Relaxed crystal structures

BiIO6 (P312), relaxed in r2SCAN+rVV10:
{"group": "P312", "cell": {"a": 5.35, "c": 4.964}, "sites": [["Bi", "1d", "1/3", "2/3", 0.5], ["I", "1f", "2/3", "1/3", 0.5], ["O", "6l", 0.3906, 0.0308, 0.2786]]}

LiBiO3 (C2/m), relaxed in r2SCAN+rVV10:
{"group": "C2/m", "cell": {"a": 5.292, "b": 9.992, "c": 5.147, "beta": 104.6}, "sites": [["Bi", "4g", 0, 0.1583, 0], ["Li", "4h", 0, 0.6556, 0.5], ["O", "4i", 0.2137, 0, 0.2235], ["O", "8j", 0.2531, 0.2971, 0.2504]]}

TlBi(AsO4)2 (I-4), relaxed in r2SCAN:
{"group": "I-4", "cell": {"a": 5.014, "c": 11.644}, "sites": [["Tl", "2a", 0, 0, 0], ["Bi", "2c", 0, 0.5, 0.25], ["As", "2b", 0, 0, 0.5], ["As", "2d", 0, 0.5, 0.75], ["O", "8g", 0.1512, 0.2493, 0.4241], ["O", "8g", 0.1445, 0.7469, 0.8285]]}

TlBi(PO4)2 (I-4m2), relaxed in r2SCAN:
{"group": "I-4m2", "cell": {"a": 7.052, "c": 6.077}, "sites": [["Tl", "2a", 0, 0, 0], ["Bi", "2c", 0, 0.5, 0.25], ["P", "2b", 0, 0, 0.5], ["P", "2d", 0, 0.5, 0.75], ["O", "8i", 0.1692, 0, 0.6622], ["O", "8i", 0.3271, 0, 0.0933]]}

TlBi(PO4)2 (I-4), relaxed in r2SCAN:
{"group": "I-4", "cell": {"a": 4.823, "c": 11.719}, "sites": [["Tl", "2a", 0, 0, 0], ["Bi", "2c", 0, 0.5, 0.25], ["P", "2b", 0, 0, 0.5], ["P", "2d", 0, 0.5, 0.75], ["O", "8g", 0.1309, 0.2383, 0.4291], ["O", "8g", 0.1227, 0.7379, 0.8228]]}

TlBi(PO4)2 (I-4), relaxed in r2SCAN+rVV10:
{"group": "I-4", "cell": {"a": 4.813, "c": 11.635}, "sites": [["Tl", "2a", 0, 0, 0], ["Bi", "2c", 0, 0.5, 0.25], ["P", "2b", 0, 0, 0.5], ["P", "2d", 0, 0.5, 0.75], ["O", "8g", 0.131, 0.2389, 0.4287], ["O", "8g", 0.1224, 0.7385, 0.8233]]}

TlBi(PO4)2 (Pm), relaxed in r2SCAN+rVV10:
{"group": "Pm", "cell": {"a": 4.713, "b": 6.908, "c": 4.627, "beta": 94.68}, "sites": [["Bi", "1a", 0.14, 0, 0.17], ["Tl", "1b", 0.8864, 0.5, 0.8472], ["P", "1a", 0.6443, 0, 0.6776], ["P", "1b", 0.3729, 0.5, 0.3348], ["O", "1a", 0.3311, 0, 0.7433], ["O", "1a", 0.6415, 0, 0.3475], ["O", "1b", 0.6991, 0.5, 0.3118], ["O", "1b", 0.332, 0.5, 0.6619], ["O", "2c", 0.8108, 0.1753, 0.8165], ["O", "2c", 0.2255, 0.3267, 0.1778]]}

TlBi(PO4)2 (C2/m), relaxed in r2SCAN+rVV10:
{"group": "C2/m", "cell": {"a": 7.999, "b": 5.415, "c": 7.42, "beta": 92.34}, "sites": [["Tl", "2a", 0, 0, 0], ["Bi", "2c", 0, 0, 0.5], ["P", "4i", 0.3676, 0, 0.2411], ["O", "4i", 0.2641, 0, 0.0641], ["O", "4i", 0.2783, 0, 0.4185], ["O", "8j", 0.4803, 0.2359, 0.2413]]}
